Relaxed structures from a DFT study of a Si dangling bond (backed by two O and one Si) near the interface of SiO2 on Si(001) (model 2)

They can include metastable forms and reference structures, such as a clean host or a free molecule. Learned potentials proposed many of the starting structures, and made any amorphous part.

A reaction's end (H7O84Si167, charge +1), relaxed in r2SCAN:
258
Lattice="12.1738 0 0 0 12.1738 0 0.0833 -0.0539 29.9199" pbc="T T T"
H 12.124 8.175 0.052
Si 9.069 6.95 0.212
Si 7.029 10.749 0.542
Si 4.106 5.249 0.671
O 7.853 7.938 0.66
Si 0.937 0.408 0.814
O 8.6 5.578 0.932
H 3.525 1.23 1.121
Si 10.061 3.01 1.089
O 3.865 6.801 1.058
Si 11.167 7.755 1.09
O 2.046 11.422 1.141
Si 4.91 1.76 1.221
Si 0.024 4.097 1.215
Si 10.911 11.645 1.256
Si 7.317 8.842 1.94
O 2.987 9.101 1.886
Si 6.147 0.055 2.213
Si 8.734 4.59 2.233
Si 1.135 2.335 2.294
Si 4.737 3.759 2.372
Si 3.541 7.651 2.414
Si 9.921 1.151 2.48
Si 12.056 6.067 2.462
Si 10.995 9.655 2.462
Si 2.514 10.565 2.453
Si 6.739 4.272 3.535
Si 5.589 8 3.506
Si 7.931 0.661 3.635
Si 9.034 9.188 3.619
Si 4.354 11.496 3.615
Si 2.957 3.004 3.679
Si 1.797 6.675 3.703
Si 10.275 5.457 3.82
Si 0.637 10.223 3.827
Si 11.648 1.812 3.872
Si 6.131 6.125 4.896
Si 3.678 1.163 4.975
Si 7.309 2.477 4.99
Si 9.64 7.349 5.043
Si 4.94 9.713 5.016
Si 8.493 10.993 5.016
Si 2.392 4.838 5.05
Si 0.049 12.106 5.127
Si 10.974 3.655 5.157
Si 1.222 8.429 5.167
Si 5.488 1.829 6.35
Si 4.292 5.478 6.307
Si 1.895 0.562 6.417
Si 9.114 3.033 6.425
Si 7.858 6.702 6.404
Si 11.502 7.886 6.432
Si 3.104 9.092 6.403
Si 6.706 10.358 6.404
Si 10.336 11.539 6.402
Si 0.618 4.269 6.485
Si 6.097 0.01 7.738
Si 4.883 3.658 7.716
Si 3.681 7.269 7.745
Si 9.74 1.192 7.761
Si 1.252 2.397 7.77
Si 8.503 4.872 7.765
Si 12.144 6.088 7.817
Si 7.281 8.529 7.768
Si 10.939 9.727 7.78
Si 2.484 10.919 7.774
Si 7.922 0.583 9.111
Si 11.586 1.777 9.118
Si 3.069 3.037 9.115
Si 6.69 4.247 9.124
Si 1.835 6.712 9.122
Si 5.466 7.914 9.131
Si 9.11 9.118 9.124
Si 0.622 10.331 9.114
Si 4.294 11.571 9.12
Si 10.322 5.459 9.156
Si 3.67 1.203 10.492
Si 7.291 2.388 10.466
Si 10.949 3.597 10.466
Si 2.442 4.871 10.458
Si 6.101 6.096 10.475
Si 9.728 7.315 10.49
Si 1.227 8.534 10.506
Si 4.871 9.755 10.489
Si 8.53 10.945 10.49
Si 12.198 12.133 10.51
Si 9.12 2.96 11.813
Si 0.605 4.247 11.795
Si 4.275 5.478 11.815
Si 6.698 10.365 11.838
Si 1.862 0.566 11.874
Si 5.486 1.793 11.868
Si 7.913 6.726 11.851
Si 11.547 7.936 11.854
Si 3.046 9.185 11.865
Si 10.366 11.503 11.87
Si 1.256 2.437 13.147
Si 8.503 4.822 13.094
Si 12.123 6.069 13.133
Si 3.685 7.331 13.136
Si 9.72 1.137 13.21
Si 4.905 3.657 13.18
Si 7.352 8.598 13.216
Si 10.986 9.721 13.322
Si 2.43 10.944 13.348
Si 6.036 12.123 13.258
Si 1.804 6.734 14.379
Si 11.604 1.796 14.457
Si 3.089 3.035 14.512
Si 6.743 4.268 14.531
Si 10.269 5.426 14.469
Si 5.52 7.944 14.502
Si 7.871 0.52 14.589
Si 9.141 9.153 14.698
Si 4.269 11.504 14.746
Si 0.603 10.345 14.769
Si 2.538 4.979 15.697
Si 10.98 3.605 15.783
Si 6.354 6.2 15.822
Si 7.404 2.44 15.851
Si 9.401 7.109 15.876
Si 12.161 0.144 16.023
Si 3.675 1.276 15.98
Si 1.16 8.346 15.97
Si 4.83 9.552 16.095
Si 8.512 10.99 16.138
O 7.86 6.672 16.461
Si 0.609 4.495 16.966
Si 4.219 6.028 17.031
Si 11.489 7.293 17.124
Si 5.575 2.002 17.207
Si 9.354 2.607 17.176
Si 10.11 0.278 17.256
Si 3.199 8.21 17.302
Si 1.797 0.917 17.36
Si 6.749 9.942 17.486
O 12.12 5.864 17.622
O 5.31 3.329 18.105
O 6.065 0.882 18.318
H 2.156 11.963 18.258
Si 1.453 3.008 18.524
O 11.335 8.124 18.512
O 9.106 3.381 18.635
Si 4.258 4.407 18.707
O 3.01 8.528 18.911
Si 5.943 11.588 18.91
O 2.882 3.612 19.063
O 9.847 10.161 19.224
Si 7.297 8.386 19.293
O 8.832 7.83 19.408
Si 10.498 11.637 19.403
O 6.233 7.191 19.556
Si 10.243 8.637 19.553
O 4.533 11.358 19.638
O 0.451 2.916 19.801
O 12.058 11.64 19.872
O 4.889 4.95 20.096
Si 8.882 3.214 20.225
O 7.084 11.627 20.291
O 7.861 1.952 20.458
Si 2.925 8.323 20.517
H 7.15 9.25 20.542
H 7.201 10.673 20.573
O 9.656 0.037 20.695
Si 5.364 6.37 20.686
O 2.323 0.027 20.815
O 10.273 2.829 20.948
O 1.423 7.92 20.948
O 8.217 4.482 20.973
O 4.049 7.259 21.027
O 10.952 8.639 20.99
Si 3.64 11.269 20.998
Si 8.188 0.526 21.086
Si 11.867 2.728 21.205
O 3.249 9.732 21.231
Si 0.745 12.079 21.192
Si 12.182 7.889 21.738
O 0.135 1.28 21.772
O 11.711 6.348 21.799
O 6.31 5.999 21.952
O 4.584 11.728 22.216
O 0.075 3.823 22.304
Si 7.333 4.782 22.321
O 0.662 10.943 22.306
H 7.913 0.358 22.509
O 6.587 3.4 22.748
Si 12.003 5.27 22.958
O 0.097 8.605 23.196
O 8.254 5.218 23.578
Si 12.218 10.183 23.579
O 1.16 5.764 23.702
Si 4.597 0.007 23.775
O 4.962 1.572 23.755
O 10.709 10.743 23.785
O 10.814 5.306 24.03
Si 6.112 2.637 24.106
O 3.134 11.893 24.396
Si 9.426 4.785 24.624
O 5.716 11.389 24.609
O 9.546 3.168 24.717
O 7.336 1.835 24.817
O 8.204 10.645 24.75
O 6.33 8.875 24.948
O 0.963 10.473 24.882
O 3.245 5.217 25.002
O 5.619 6.347 24.959
Si 9.726 11.091 25.029
O 5.5 3.744 25.09
O 9.669 0.535 25.221
Si 1.66 5.398 25.183
Si 8.837 1.911 25.444
Si 6.731 10.386 25.351
Si 4.746 5.098 25.507
Si 2.389 10.967 25.492
O 0.979 3.973 25.599
Si 6.055 7.598 25.886
O 3.325 9.705 25.874
O 9.196 5.449 26.079
O 1.284 6.621 26.179
O 10.3 10.169 26.219
O 2.927 2.468 26.529
O 7.389 7.25 26.727
O 0.461 1.553 26.808
Si 1.388 2.907 26.76
O 4.861 7.905 26.929
O 2.159 11.757 26.877
O 8.767 2.23 27.02
O 6.675 10.542 26.976
O 4.726 5.16 27.121
H 3.627 2.616 27.176
Si 8.277 6.022 27.285
Si 3.735 8.995 27.284
O 12.018 8.497 27.483
Si 1.093 7.426 27.577
Si 11.129 9.868 27.568
Si 0.905 0.228 27.666
O 7.3 4.812 27.761
O 12.008 11.206 27.831
O 2.425 8.296 27.919
O 5.429 2.914 28.079
O 1.158 3.685 28.14
Si 5.767 4.506 28.158
O 5.505 0.294 28.26
O 4.42 10.054 28.312
Si 5.836 10.868 28.36
O 9.283 0.15 28.489
Si 8.876 1.718 28.537
O 9.157 6.586 28.524
O 0.922 6.272 28.717
O 10.007 9.785 28.757
Si 5.862 1.672 29.044
O 1.275 0.737 29.161
O 7.456 1.819 29.296
Si 1.314 4.784 29.294
O 9.878 2.647 29.397
O 5.492 5.124 29.616
Si 9.394 11.093 29.582
O 2.883 4.722 29.752

A reaction's end (H7O84Si167, charge +1), relaxed in r2SCAN:
258
Lattice="12.1738 0 0 0 12.1738 0 0.0833 -0.0539 29.9199" pbc="T T T"
H 12.127 8.179 0.056
Si 9.073 6.949 0.209
Si 7.033 10.747 0.547
Si 4.111 5.244 0.667
O 7.854 7.933 0.66
Si 0.936 0.406 0.816
O 8.605 5.574 0.924
H 3.528 1.229 1.11
Si 10.064 3.007 1.086
O 3.86 6.795 1.055
Si 11.167 7.754 1.091
O 2.045 11.42 1.14
Si 4.913 1.758 1.216
Si 0.027 4.095 1.22
Si 10.911 11.641 1.255
Si 7.317 8.838 1.938
O 2.985 9.097 1.883
Si 6.147 0.053 2.213
Si 8.734 4.588 2.226
Si 1.134 2.332 2.296
Si 4.737 3.755 2.369
Si 3.539 7.647 2.411
Si 9.92 1.148 2.476
Si 12.055 6.066 2.463
Si 10.993 9.653 2.463
Si 2.513 10.561 2.452
Si 6.739 4.271 3.53
Si 5.586 7.997 3.503
Si 7.929 0.66 3.633
Si 9.031 9.186 3.619
Si 4.352 11.494 3.613
Si 2.956 3.002 3.678
Si 1.795 6.674 3.703
Si 10.272 5.456 3.817
Si 0.634 10.221 3.826
Si 11.645 1.809 3.871
Si 6.129 6.124 4.892
Si 3.675 1.16 4.973
Si 7.306 2.477 4.987
Si 2.39 4.836 5.048
Si 9.637 7.347 5.041
Si 4.936 9.711 5.013
Si 8.489 10.992 5.014
Si 0.044 12.104 5.126
Si 10.97 3.652 5.153
Si 1.219 8.428 5.166
Si 5.484 1.828 6.345
Si 4.29 5.478 6.303
Si 1.89 0.561 6.413
Si 9.109 3.032 6.421
Si 7.854 6.702 6.402
Si 11.498 7.885 6.43
Si 3.1 9.092 6.401
Si 6.701 10.358 6.401
Si 10.33 11.538 6.401
Si 0.615 4.268 6.481
Si 6.091 0.01 7.734
Si 4.878 3.657 7.711
Si 3.677 7.269 7.74
Si 9.732 1.192 7.759
Si 1.247 2.396 7.766
Si 8.498 4.87 7.761
Si 12.139 6.085 7.813
Si 7.277 8.53 7.765
Si 10.933 9.727 7.778
Si 2.478 10.919 7.771
Si 7.913 0.584 9.109
Si 11.579 1.779 9.112
Si 3.064 3.036 9.11
Si 6.684 4.246 9.12
Si 1.83 6.71 9.115
Si 5.461 7.915 9.127
Si 9.105 9.121 9.124
Si 0.615 10.332 9.111
Si 4.286 11.574 9.116
Si 10.316 5.458 9.151
Si 3.665 1.206 10.491
Si 7.279 2.388 10.466
Si 10.939 3.596 10.462
Si 2.436 4.869 10.452
Si 6.093 6.094 10.468
Si 9.722 7.314 10.484
Si 1.22 8.531 10.497
Si 4.865 9.758 10.481
Si 8.523 10.949 10.49
Si 12.19 12.137 10.505
Si 9.109 2.957 11.809
Si 0.595 4.248 11.788
Si 4.269 5.474 11.808
Si 7.904 6.723 11.842
Si 11.541 7.934 11.845
Si 6.687 10.37 11.835
Si 1.852 0.575 11.868
Si 5.476 1.796 11.876
Si 3.039 9.185 11.853
Si 10.36 11.512 11.87
Si 1.246 2.445 13.146
Si 8.487 4.817 13.085
Si 12.114 6.067 13.129
Si 3.678 7.328 13.12
Si 9.714 1.144 13.22
Si 4.889 3.661 13.19
Si 7.335 8.595 13.2
Si 10.981 9.722 13.306
Si 2.427 10.95 13.326
Si 6.032 12.126 13.265
Si 1.798 6.735 14.367
Si 11.596 1.819 14.467
Si 3.065 3.05 14.523
Si 6.738 4.261 14.533
Si 10.254 5.416 14.458
Si 5.506 7.938 14.49
Si 7.869 0.521 14.605
Si 9.13 9.151 14.668
Si 0.603 10.354 14.743
Si 4.252 11.507 14.736
Si 2.51 4.997 15.718
Si 10.968 3.624 15.811
Si 6.34 6.196 15.815
Si 9.38 7.109 15.836
Si 7.393 2.44 15.87
Si 1.169 8.364 15.944
Si 12.164 0.144 16.004
Si 3.661 1.281 15.968
Si 4.817 9.552 16.07
Si 8.481 10.948 16.134
O 7.853 6.668 16.444
Si 0.562 4.584 17.005
Si 4.215 6.016 17.048
Si 11.458 7.376 17.064
Si 10.111 0.241 17.228
Si 5.561 1.965 17.211
Si 9.348 2.602 17.204
Si 1.776 0.954 17.342
Si 3.203 8.211 17.289
Si 6.71 9.904 17.478
O 12.076 5.971 17.666
O 5.279 3.284 18.122
O 6.065 0.818 18.252
H 2.129 12.034 18.284
O 11.222 8.381 18.356
Si 1.408 3.046 18.511
O 9.147 3.362 18.673
Si 4.242 4.374 18.72
O 3.016 8.554 18.893
Si 6.083 11.561 18.978
O 2.845 3.611 19.057
Si 7.209 8.304 19.261
O 8.796 7.808 19.357
Si 10.551 11.772 19.427
O 6.223 7.033 19.467
Si 10.193 8.573 19.546
O 9.695 10.21 19.47
H 8.766 10.424 19.735
O 4.646 11.358 19.695
O 0.414 2.914 19.788
O 12.084 11.572 19.882
O 4.846 4.881 20.134
O 7.31 11.607 20.1
Si 8.895 3.229 20.27
O 7.859 2.001 20.512
Si 2.954 8.329 20.497
H 7.043 9.137 20.483
O 9.719 0.197 20.676
Si 5.354 6.313 20.666
O 2.369 -0.008 20.804
O 1.446 7.921 20.921
O 10.972 8.546 20.925
Si 8.146 0.504 21.01
O 10.29 2.894 21.015
O 8.231 4.52 20.983
O 4.064 7.244 20.983
Si 3.711 11.255 21.008
Si 11.882 2.727 21.22
O 3.287 9.72 21.231
Si 0.799 12.056 21.193
O 0.163 1.26 21.733
Si 12.218 7.848 21.719
O 11.767 6.305 21.781
O 6.301 5.995 21.945
O 0.153 3.792 22.329
Si 7.334 4.79 22.328
O 0.689 10.931 22.312
O 4.597 11.719 22.262
H 7.884 0.294 22.432
O 6.589 3.41 22.756
Si 12.037 5.241 22.964
O 0.084 8.593 23.159
O 8.251 5.228 23.59
Si 12.228 10.167 23.576
O 1.169 5.773 23.724
Si 4.605 0.012 23.81
O 4.96 1.581 23.78
O 10.721 10.73 23.778
O 10.818 5.289 24
Si 6.122 2.639 24.111
O 3.136 11.894 24.42
Si 9.433 4.782 24.618
O 9.554 3.167 24.714
O 5.718 11.409 24.665
O 7.348 1.831 24.813
O 8.214 10.643 24.763
O 0.977 10.436 24.879
O 3.257 5.199 25.012
O 5.617 6.357 24.959
O 6.33 8.883 24.956
Si 9.738 11.087 25.025
O 5.525 3.749 25.105
O 9.687 0.531 25.213
Si 1.675 5.393 25.201
Si 8.849 1.905 25.437
Si 6.742 10.39 25.368
Si 4.761 5.099 25.512
Si 2.393 10.95 25.501
O 0.988 3.969 25.607
Si 6.063 7.602 25.888
O 3.334 9.693 25.884
O 9.22 5.448 26.077
O 1.304 6.616 26.198
O 10.322 10.165 26.212
O 2.927 2.449 26.561
O 7.404 7.245 26.713
O 0.463 1.546 26.81
Si 1.389 2.901 26.771
O 4.879 7.905 26.945
O 2.148 11.735 26.886
O 8.78 2.222 27.014
O 6.7 10.528 26.997
O 4.739 5.165 27.126
H 3.635 2.644 27.185
Si 8.293 6.021 27.278
Si 3.748 8.991 27.296
O 12.031 8.497 27.491
Si 1.106 7.426 27.593
Si 11.134 9.864 27.571
Si 0.904 0.223 27.672
O 7.315 4.813 27.761
O 12.002 11.206 27.847
O 2.439 8.293 27.935
O 5.441 2.917 28.078
O 1.144 3.686 28.145
Si 5.782 4.509 28.16
O 5.521 0.293 28.259
O 4.429 10.057 28.319
Si 5.847 10.866 28.367
O 9.284 0.144 28.487
Si 8.883 1.715 28.533
O 9.167 6.59 28.52
O 0.929 6.273 28.732
O 10.004 9.778 28.753
Si 5.872 1.673 29.041
O 1.276 0.739 29.165
O 7.466 1.823 29.295
Si 1.318 4.781 29.3
O 9.889 2.641 29.393
O 5.503 5.123 29.619
Si 9.395 11.087 29.579
O 2.891 4.711 29.744

A reaction's end (H7O84Si167, charge +1), relaxed in r2SCAN:
258
Lattice="12.1738 0 0 0 12.1738 0 0.0833 -0.0539 29.9199" pbc="T T T"
H 12.127 8.178 0.053
Si 9.073 6.954 0.213
Si 7.031 10.751 0.535
Si 4.105 5.25 0.667
O 7.854 7.939 0.659
Si 0.933 0.412 0.82
O 8.603 5.58 0.929
H 3.525 1.235 1.115
Si 10.062 3.012 1.089
O 3.855 6.8 1.056
Si 11.168 7.758 1.092
O 2.044 11.426 1.141
Si 4.91 1.763 1.22
Si 0.025 4.1 1.215
Si 10.91 11.647 1.261
Si 7.315 8.845 1.936
O 2.983 9.102 1.885
Si 6.146 0.055 2.21
Si 8.733 4.593 2.23
Si 1.133 2.339 2.297
Si 4.735 3.761 2.37
Si 3.537 7.652 2.412
Si 9.919 1.154 2.482
Si 12.055 6.069 2.462
Si 10.994 9.657 2.465
Si 2.512 10.567 2.453
Si 6.737 4.274 3.533
Si 5.586 8.002 3.502
Si 7.928 0.663 3.634
Si 9.031 9.19 3.618
Si 4.353 11.497 3.613
Si 2.956 3.007 3.68
Si 1.795 6.677 3.704
Si 10.273 5.46 3.819
Si 0.636 10.225 3.828
Si 11.646 1.815 3.874
Si 6.127 6.128 4.894
Si 3.676 1.164 4.974
Si 7.305 2.479 4.989
Si 9.637 7.351 5.042
Si 4.937 9.714 5.014
Si 8.49 10.995 5.015
Si 2.39 4.84 5.051
Si 0.047 12.109 5.128
Si 10.97 3.658 5.157
Si 1.22 8.431 5.168
Si 5.484 1.83 6.349
Si 4.289 5.48 6.307
Si 1.892 0.564 6.417
Si 9.109 3.035 6.424
Si 7.854 6.704 6.402
Si 11.498 7.888 6.431
Si 3.101 9.094 6.403
Si 6.702 10.36 6.402
Si 10.333 11.541 6.402
Si 0.615 4.271 6.485
Si 6.093 0.012 7.737
Si 4.879 3.66 7.715
Si 3.677 7.271 7.745
Si 9.736 1.194 7.76
Si 1.248 2.399 7.77
Si 8.497 4.874 7.762
Si 12.14 6.09 7.817
Si 7.277 8.531 7.766
Si 10.935 9.729 7.78
Si 2.481 10.92 7.774
Si 7.918 0.585 9.11
Si 11.582 1.778 9.116
Si 3.065 3.039 9.115
Si 6.685 4.249 9.123
Si 1.83 6.713 9.121
Si 5.462 7.917 9.131
Si 9.106 9.12 9.123
Si 0.619 10.332 9.113
Si 4.289 11.573 9.12
Si 10.316 5.461 9.153
Si 3.665 1.206 10.493
Si 7.285 2.39 10.466
Si 10.941 3.599 10.462
Si 2.438 4.873 10.459
Si 6.096 6.098 10.474
Si 9.723 7.317 10.489
Si 1.223 8.534 10.506
Si 4.866 9.757 10.489
Si 8.524 10.946 10.489
Si 12.193 12.133 10.509
Si 9.114 2.961 11.812
Si 0.596 4.248 11.789
Si 4.272 5.481 11.816
Si 7.908 6.728 11.85
Si 6.691 10.369 11.839
Si 1.856 0.567 11.873
Si 5.481 1.796 11.869
Si 11.541 7.937 11.853
Si 3.041 9.185 11.867
Si 10.36 11.504 11.868
Si 1.242 2.439 13.141
Si 8.497 4.824 13.093
Si 12.119 6.069 13.131
Si 3.686 7.332 13.14
Si 9.711 1.136 13.209
Si 4.9 3.66 13.181
Si 7.342 8.599 13.213
Si 10.979 9.722 13.32
Si 2.425 10.944 13.347
Si 6.028 12.126 13.261
Si 1.8 6.732 14.377
Si 11.593 1.791 14.456
Si 3.074 3.04 14.499
Si 6.742 4.268 14.534
Si 10.268 5.418 14.468
Si 5.518 7.951 14.513
Si 7.862 0.525 14.591
Si 9.129 9.158 14.692
Si 4.26 11.507 14.748
Si 0.594 10.352 14.766
Si 2.53 4.978 15.698
Si 10.97 3.594 15.788
Si 6.354 6.201 15.826
Si 7.393 2.442 15.859
Si 9.394 7.111 15.859
Si 12.147 0.143 16.028
Si 3.654 1.286 15.961
Si 1.165 8.353 15.963
Si 4.83 9.56 16.106
Si 8.498 10.987 16.137
O 7.868 6.663 16.477
Si 0.602 4.485 16.967
Si 4.214 6.029 17.031
Si 11.494 7.289 17.093
Si 5.547 1.995 17.191
Si 9.345 2.6 17.191
Si 10.094 0.257 17.262
Si 3.198 8.212 17.301
Si 1.789 0.917 17.353
Si 6.721 10.012 17.51
O 12.104 5.86 17.614
O 5.298 3.334 18.085
H 2.147 11.958 18.244
O 5.998 0.856 18.257
Si 1.452 3.002 18.529
O 11.334 8.097 18.515
O 9.129 3.402 18.643
Si 4.255 4.405 18.705
O 2.992 8.511 18.914
Si 5.979 11.628 19.034
O 2.877 3.618 19.067
Si 7.172 8.489 19.325
O 9.764 10.106 19.27
Si 10.407 11.624 19.425
O 6.283 7.149 19.543
O 8.852 7.767 19.492
Si 10.344 8.667 19.596
O 4.487 11.359 19.608
H 8.838 6.812 19.68
O 0.46 2.902 19.81
O 11.973 11.564 19.89
O 4.898 4.942 20.096
Si 8.89 3.22 20.238
O 7.003 11.719 20.292
O 7.854 2.013 20.491
Si 2.942 8.322 20.522
H 7.163 9.248 20.589
O 9.577 0.075 20.665
Si 5.38 6.357 20.685
O 2.263 -0.007 20.764
O 8.255 4.552 20.946
Si 8.057 0.506 21.046
O 10.288 2.882 20.965
O 4.089 7.274 21.014
O 1.456 7.873 20.98
O 11.009 8.622 21.029
Si 3.611 11.275 20.966
Si 11.872 2.712 21.212
O 3.236 9.732 21.23
Si 0.698 12.038 21.176
O 0.096 1.245 21.754
O 11.714 6.329 21.823
Si 0.062 7.855 21.795
O 6.334 6.004 21.948
O 4.507 11.765 22.203
O 0.116 3.795 22.318
Si 7.367 4.794 22.319
O 0.657 10.914 22.308
H 7.877 0.41 22.494
O 6.633 3.413 22.748
Si 12.028 5.236 22.973
O 0.13 8.587 23.239
O 8.299 5.241 23.563
Si 12.231 10.176 23.601
O 4.978 1.586 23.736
O 1.184 5.76 23.699
Si 4.589 0.025 23.757
O 10.717 10.719 23.796
Si 6.135 2.637 24.096
O 10.848 5.279 24.053
O 3.141 11.931 24.427
Si 9.444 4.781 24.631
O 5.712 11.387 24.57
O 9.544 3.166 24.718
O 7.341 1.829 24.826
O 8.206 10.649 24.752
O 6.334 8.878 24.94
O 0.978 10.488 24.894
O 3.266 5.224 25.001
O 5.641 6.35 24.955
Si 9.728 11.086 25.03
O 5.52 3.749 25.077
O 9.683 0.531 25.224
Si 1.682 5.397 25.185
Si 6.724 10.397 25.329
Si 8.844 1.902 25.444
Si 4.768 5.1 25.502
Si 2.404 10.984 25.506
O 1.003 3.971 25.594
Si 6.066 7.605 25.882
O 3.339 9.717 25.874
O 9.204 5.453 26.079
O 1.294 6.62 26.178
O 10.298 10.167 26.227
O 2.94 2.471 26.549
O 7.398 7.257 26.727
O 0.473 1.552 26.805
Si 1.399 2.907 26.762
O 4.867 7.907 26.922
O 2.168 11.754 26.902
O 8.778 2.226 27.02
O 6.66 10.559 26.956
O 4.743 5.162 27.116
H 3.638 2.626 27.195
Si 8.286 6.029 27.286
Si 3.743 8.998 27.28
O 12.025 8.498 27.481
Si 1.1 7.428 27.575
Si 11.132 9.868 27.571
Si 0.908 0.23 27.673
O 7.312 4.819 27.768
O 12.01 11.208 27.835
O 2.433 8.298 27.912
O 5.441 2.92 28.081
O 1.148 3.69 28.136
Si 5.778 4.512 28.16
O 5.5 0.299 28.262
O 4.426 10.052 28.316
Si 5.836 10.874 28.349
O 9.29 0.147 28.489
Si 8.882 1.715 28.536
O 9.168 6.593 28.524
O 0.928 6.276 28.716
O 10.014 9.782 28.765
Si 5.866 1.675 29.044
O 1.266 0.747 29.168
O 7.462 1.813 29.295
Si 1.315 4.786 29.292
O 9.882 2.645 29.398
O 5.494 5.131 29.615
Si 9.398 11.092 29.584
O 2.886 4.718 29.744
